Relaxed structures: Ni(001) on CeO2(111) (fluorite structure)

The metal film is strained to fit the substrate, and the learned potential PET-MAD placed it. DFT then relaxed the substrate's upper half and the film's two nearest planes, with the rest of the film rigid.

The substrate's slab alone (21 Ce and 42 O atoms), relaxed in r2SCAN+rVV10:
63
Lattice="-1.9166 9.959 0 -7.6665 -6.6394 0 0 0 25.8924" pbc="T T F"
O -7.668 -4.427 5.5
O -5.751 -1.107 5.5
O -1.918 -1.107 5.5
O -7.668 2.213 5.5
O -3.835 2.213 5.5
O -5.751 5.533 5.5
O -1.918 5.532 5.5
Ce -7.668 -2.213 6.263
Ce -3.835 -2.213 6.263
Ce -5.751 1.107 6.263
Ce -1.918 1.107 6.263
Ce -7.668 4.426 6.263
Ce -3.835 4.426 6.263
Ce -1.918 7.746 6.263
O -5.751 -3.32 7.05
O -7.668 0 7.05
O -3.834 0 7.05
O -0.001 0 7.05
O -5.751 3.319 7.05
O -1.918 3.319 7.05
O -3.834 6.639 7.05
O -7.668 -2.214 8.576
O -3.834 -2.214 8.576
O -5.751 1.106 8.576
O -1.918 1.106 8.576
O -7.668 4.426 8.576
O -3.834 4.426 8.576
O -1.918 7.745 8.576
Ce -5.75 -3.32 9.373
Ce -7.667 0 9.373
Ce -3.833 0 9.373
Ce 0 0 9.373
Ce -5.75 3.32 9.373
Ce -1.917 3.32 9.373
Ce -3.833 6.639 9.373
O -7.668 -4.427 10.169
O -5.751 -1.107 10.169
O -1.918 -1.107 10.169
O -7.668 2.212 10.169
O -3.834 2.212 10.169
O -5.751 5.532 10.169
O -1.918 5.532 10.169
O -5.751 -3.32 11.693
O -7.668 -0.001 11.693
O -3.835 -0.001 11.693
O -0.001 -0.001 11.693
O -5.751 3.319 11.693
O -1.918 3.319 11.693
O -3.835 6.639 11.693
Ce -7.668 -4.427 12.481
Ce -5.752 -1.107 12.481
Ce -1.918 -1.107 12.481
Ce -7.668 2.213 12.481
Ce -3.835 2.213 12.481
Ce -5.752 5.532 12.481
Ce -1.918 5.532 12.481
O -7.668 -2.214 13.244
O -3.835 -2.214 13.244
O -5.751 1.106 13.244
O -1.918 1.106 13.244
O -7.668 4.426 13.244
O -3.835 4.426 13.244
O -1.918 7.745 13.244

The strained film alone (60 Ni atoms), relaxed in r2SCAN+rVV10:
60
Lattice="-1.9166 9.959 0 -7.6665 -6.6394 0 0 0 25.8924" pbc="T T F"
Ni -8.017 -4.053 15.528
Ni -4.567 -3.389 15.528
Ni -6.612 -2.061 15.528
Ni -3.162 -1.397 15.528
Ni -8.656 -0.733 15.528
Ni -5.206 -0.07 15.528
Ni -1.756 0.594 15.528
Ni -7.251 1.258 15.528
Ni -3.801 1.922 15.528
Ni -9.295 2.586 15.528
Ni -5.845 3.25 15.528
Ni -2.395 3.914 15.528
Ni -7.889 4.578 15.528
Ni -4.44 5.242 15.528
Ni -3.034 7.234 15.528
Ni -7.698 -5.713 17.216
Ni -6.292 -3.721 17.216
Ni -8.337 -2.393 17.216
Ni -4.887 -1.729 17.216
Ni -1.437 -1.065 17.216
Ni -6.931 -0.402 17.216
Ni -3.481 0.262 17.216
Ni -8.976 0.926 17.216
Ni -5.526 1.59 17.216
Ni -2.076 2.254 17.216
Ni -7.57 2.918 17.216
Ni -4.12 3.582 17.216
Ni -6.165 4.91 17.216
Ni -2.715 5.574 17.216
Ni -4.759 6.902 17.216
Ni -8.018 -4.054 18.994
Ni -4.568 -3.39 18.994
Ni -6.613 -2.062 18.994
Ni -3.163 -1.398 18.994
Ni -8.657 -0.734 18.994
Ni -5.207 -0.07 18.994
Ni -1.757 0.594 18.994
Ni -7.251 1.258 18.994
Ni -3.802 1.921 18.994
Ni -9.296 2.585 18.994
Ni -5.846 3.249 18.994
Ni -2.396 3.913 18.994
Ni -7.89 4.577 18.994
Ni -4.44 5.241 18.994
Ni -3.035 7.233 18.994
Ni -7.699 -5.714 20.728
Ni -6.293 -3.722 20.728
Ni -8.337 -2.394 20.728
Ni -4.888 -1.73 20.728
Ni -1.438 -1.066 20.728
Ni -6.932 -0.402 20.728
Ni -3.482 0.262 20.728
Ni -8.976 0.926 20.728
Ni -5.526 1.589 20.728
Ni -2.076 2.253 20.728
Ni -7.571 2.917 20.728
Ni -4.121 3.581 20.728
Ni -6.165 4.909 20.728
Ni -2.715 5.573 20.728
Ni -4.76 6.901 20.728
